Relaxed point defects in Tb2Pt12Si7 (P-3)

Each is one defect in a periodic cell, named by the atoms that it adds and removes. Nearby atoms may have rearranged, and its site needn't be the most stable one. Unless it was free, the lattice is the bulk crystal's, which may come from another functional.

One interstitial C atom (CPt36Si21Tb6), relaxed in r2SCAN with the lattice free:
64
Lattice="9.9009 -0.0038 3.9507 -4.9486 8.5891 3.9376 -4.9399 -8.5816 3.9323" pbc="T T T"
Pt 0.177 -2.25 2.923
Si -3.413 -0.999 2.95
Pt -2.004 0.97 2.946
Si 0.864 3.45 2.944
Pt -1.482 3.893 2.934
Pt -2.609 -3.256 2.951
Si 2.582 -2.478 2.951
Pt 4.148 -0.661 2.992
Pt 1.869 1.251 2.951
Si 0.014 -0.019 3.924
Pt -5.108 -6.374 4.881
Pt 1.524 -3.915 4.883
Si -0.836 -3.473 4.905
Tb -4.941 -2.871 4.919
Tb 4.975 -2.873 4.926
Pt -1.845 -1.27 4.927
Pt 8.126 -1.258 4.918
Pt 2.031 -0.987 4.946
Pt -4.107 0.648 4.937
Si 3.43 0.978 4.941
Pt -0.146 2.22 4.922
Si -2.552 2.465 4.924
Pt 2.641 3.241 4.921
Pt -3.42 4.687 4.901
Si -5.804 5.101 4.94
Tb 0.027 5.733 4.935
Pt -2.934 7.638 4.947
Si -1.495 -7.594 4.961
Pt -2.335 -5.313 4.958
Pt 5.773 0.581 4.999
Si 7.327 2.452 4.971
Pt 0.202 -2.221 6.842
Pt -1.535 3.888 6.81
Pt 2.801 -7.483 6.923
Tb 0.034 -5.73 6.885
Si 5.827 -5.137 6.905
Pt 3.462 -4.676 6.861
Pt -2.574 -3.282 6.87
Si -7.282 -2.478 6.945
Si 2.592 -2.495 6.872
Si -3.411 -1.008 6.869
Pt -5.731 -0.647 6.922
Pt 4.127 -0.637 6.93
Pt -1.982 0.937 6.91
Pt -7.825 1.338 6.906
Pt 1.834 1.257 6.906
Tb -4.93 2.847 6.885
Tb 4.949 2.856 6.898
Si 0.854 3.466 6.857
Pt 2.333 5.3 6.904
Pt 5.123 6.12 6.89
Si 1.556 7.589 6.928
Si 0.008 -0.009 8.017
Pt 1.547 -3.936 8.818
Si -0.821 -3.485 8.803
Pt -1.993 -1.35 8.846
Si 3.44 0.978 8.842
Pt -0.129 2.416 8.833
Si -2.546 2.468 8.834
Pt 2.149 -1.097 8.886
Pt -4.115 0.64 8.886
Pt 2.637 3.258 8.871
C 0.123 -0.526 9.824
Si 0.041 0.02 11.623
